Relaxed structures: Fm-3m Ni(110) on P42/mnm CrO2(110)

6 cells of Ni(110) on 3 of CrO2(110), with [1-1-1] along [1-10]; the film is strained by +3.7% and +2.9% in the plane and −3.6% along its normal. The learned potential PET-MAD placed the film on the substrate, for up to three pairs of terminations. DFT then relaxed up to 6 Å on each side of the interface, with the rest of the substrate held and the rest of the film rigid, and the same atoms of each slab alone.

The interface (Cr24Ni60O48), relaxed in r2SCAN+rVV10:
132
Lattice="0 6.2314 0 -8.7424 0 0 0 0 38.4" pbc="T T F"
O -5.828 0 7.329
O -2.914 0 7.329
O 0 0 7.329
Cr -7.285 0 8.559
Cr -4.371 0 8.559
Cr -1.457 0 8.559
O -7.285 1.886 8.559
O -4.371 1.886 8.559
O -1.457 1.886 8.559
Cr -5.828 3.116 8.559
Cr -2.914 3.116 8.559
Cr 0 3.116 8.559
O -7.285 4.346 8.559
O -4.371 4.346 8.559
O -1.457 4.346 8.559
O -5.828 0 9.789
O -2.914 0 9.789
O 0 0 9.789
O -5.828 3.116 10.445
O -2.914 3.116 10.445
O 0 3.116 10.445
Cr -5.828 0 11.675
Cr -2.914 0 11.675
Cr 0 0 11.675
O -7.285 1.23 11.675
O -4.371 1.23 11.675
O -1.457 1.23 11.675
Cr -7.285 3.116 11.675
Cr -4.371 3.116 11.675
Cr -1.457 3.116 11.675
O -7.285 5.002 11.675
O -4.371 5.002 11.675
O -1.457 5.002 11.675
O -5.828 3.116 12.905
O -2.914 3.116 12.905
O 0 3.116 12.905
O -5.828 0 13.561
O -2.914 0 13.561
O 0 0 13.561
Cr -7.285 0 14.762
Cr -4.372 0.003 14.764
O -7.279 1.885 14.796
O -4.375 1.886 14.802
O -1.46 1.886 14.795
Cr -5.829 3.12 14.776
Cr -2.914 3.116 14.787
Cr 0.001 3.112 14.776
O -7.292 4.347 14.796
O -4.369 4.346 14.795
O -1.454 4.346 14.803
Cr -1.456 6.229 14.764
O -8.74 0.03 16.031
O -2.914 0 16.031
O -5.831 6.202 16.031
O -8.737 3.091 16.706
O -5.833 3.142 16.706
O -2.914 3.117 16.706
Cr -2.914 0.001 17.823
Cr -8.716 0.064 17.824
Cr -5.854 6.17 17.825
Cr -7.285 3.117 17.872
Cr -4.387 3.1 17.897
Cr -1.441 3.134 17.898
O -7.206 1.225 18.192
O -4.419 1.181 18.168
O -1.493 1.234 18.22
O -7.365 5.009 18.19
O -4.336 5 18.22
O -1.409 5.053 18.168
O -2.914 3.117 19.209
O -8.724 2.968 19.319
O -5.848 3.268 19.32
Ni -4.607 0.429 19.997
Ni -1.22 5.807 19.997
Ni -6.564 1.711 20.093
Ni -8.003 4.527 20.088
Ni -2.283 1.683 20.193
Ni -3.548 4.551 20.193
Ni -0.059 2.11 21.148
Ni -5.77 4.127 21.151
Ni -7.286 0.003 21.442
Ni -4.355 2.13 21.487
Ni -1.474 4.106 21.488
Ni -2.915 0.001 21.633
Ni -0.701 0.015 22.458
Ni -6.586 2.103 22.507
Ni -7.986 4.132 22.506
Ni -5.129 6.222 22.458
Ni -2.172 2.097 22.612
Ni -3.657 4.138 22.612
Ni -8.733 2.076 23.705
Ni -5.839 4.161 23.705
Ni -7.286 0.002 23.771
Ni -4.387 2.065 23.802
Ni -1.442 4.171 23.802
Ni -2.915 0.002 23.868
Ni -0.713 0.019 24.961
Ni -6.56 2.079 24.963
Ni -2.176 2.084 24.997
Ni -8.012 4.157 24.962
Ni -3.653 4.152 24.997
Ni -5.116 6.218 24.961
Ni -7.286 0.003 26.187
Ni -2.915 0.003 26.187
Ni -4.372 2.08 26.187
Ni -0.001 2.08 26.187
Ni -5.829 4.157 26.187
Ni -1.458 4.157 26.187
Ni -5.1 0.003 27.369
Ni -0.729 0.003 27.369
Ni -6.557 2.08 27.369
Ni -2.186 2.08 27.369
Ni -8.014 4.157 27.369
Ni -3.643 4.157 27.369
Ni -7.286 0.003 28.551
Ni -2.915 0.003 28.551
Ni -4.372 2.08 28.551
Ni -0.001 2.08 28.551
Ni -5.829 4.157 28.551
Ni -1.458 4.157 28.551
Ni -5.1 0.003 29.733
Ni -0.729 0.003 29.733
Ni -6.557 2.08 29.733
Ni -2.186 2.08 29.733
Ni -8.014 4.157 29.733
Ni -3.643 4.157 29.733
Ni -7.286 0.003 30.915
Ni -2.915 0.003 30.915
Ni -4.372 2.08 30.915
Ni -0.001 2.08 30.915
Ni -5.829 4.157 30.915
Ni -1.458 4.157 30.915

The strained slab of Fm-3m Ni(110) alone (Ni60), relaxed in r2SCAN+rVV10:
60
Lattice="0 6.2314 0 -8.7424 0 0 0 0 24" pbc="T T F"
Ni -6.552 2.075 6.688
Ni -2.181 2.075 6.688
Ni -8.009 4.152 6.688
Ni -3.638 4.152 6.688
Ni -5.095 6.229 6.688
Ni -0.724 6.229 6.688
Ni -8.738 2.075 7.762
Ni -4.366 2.075 7.762
Ni -5.823 4.152 7.762
Ni -1.452 4.152 7.762
Ni -7.28 6.229 7.762
Ni -2.909 6.229 7.762
Ni -6.552 2.075 8.987
Ni -2.181 2.075 8.987
Ni -8.009 4.152 8.987
Ni -3.638 4.152 8.987
Ni -5.095 6.229 8.987
Ni -0.724 6.229 8.987
Ni -8.738 2.075 10.19
Ni -4.366 2.075 10.19
Ni -5.823 4.152 10.19
Ni -1.452 4.152 10.19
Ni -7.28 6.229 10.19
Ni -2.909 6.229 10.19
Ni -6.552 2.075 11.392
Ni -2.181 2.075 11.392
Ni -8.009 4.152 11.392
Ni -3.638 4.152 11.392
Ni -5.095 6.229 11.392
Ni -0.724 6.229 11.392
Ni -8.738 2.075 12.591
Ni -4.366 2.075 12.591
Ni -5.823 4.152 12.591
Ni -1.452 4.152 12.591
Ni -7.28 6.229 12.591
Ni -2.909 6.229 12.591
Ni -6.552 2.075 13.773
Ni -2.181 2.075 13.773
Ni -8.009 4.152 13.773
Ni -3.638 4.152 13.773
Ni -5.095 6.229 13.773
Ni -0.724 6.229 13.773
Ni -8.738 2.075 14.955
Ni -4.366 2.075 14.955
Ni -5.823 4.152 14.955
Ni -1.452 4.152 14.955
Ni -7.28 6.229 14.955
Ni -2.909 6.229 14.955
Ni -6.552 2.075 16.137
Ni -2.181 2.075 16.137
Ni -8.009 4.152 16.137
Ni -3.638 4.152 16.137
Ni -5.095 6.229 16.137
Ni -0.724 6.229 16.137
Ni -8.738 2.075 17.319
Ni -4.366 2.075 17.319
Ni -5.823 4.152 17.319
Ni -1.452 4.152 17.319
Ni -7.28 6.229 17.319
Ni -2.909 6.229 17.319
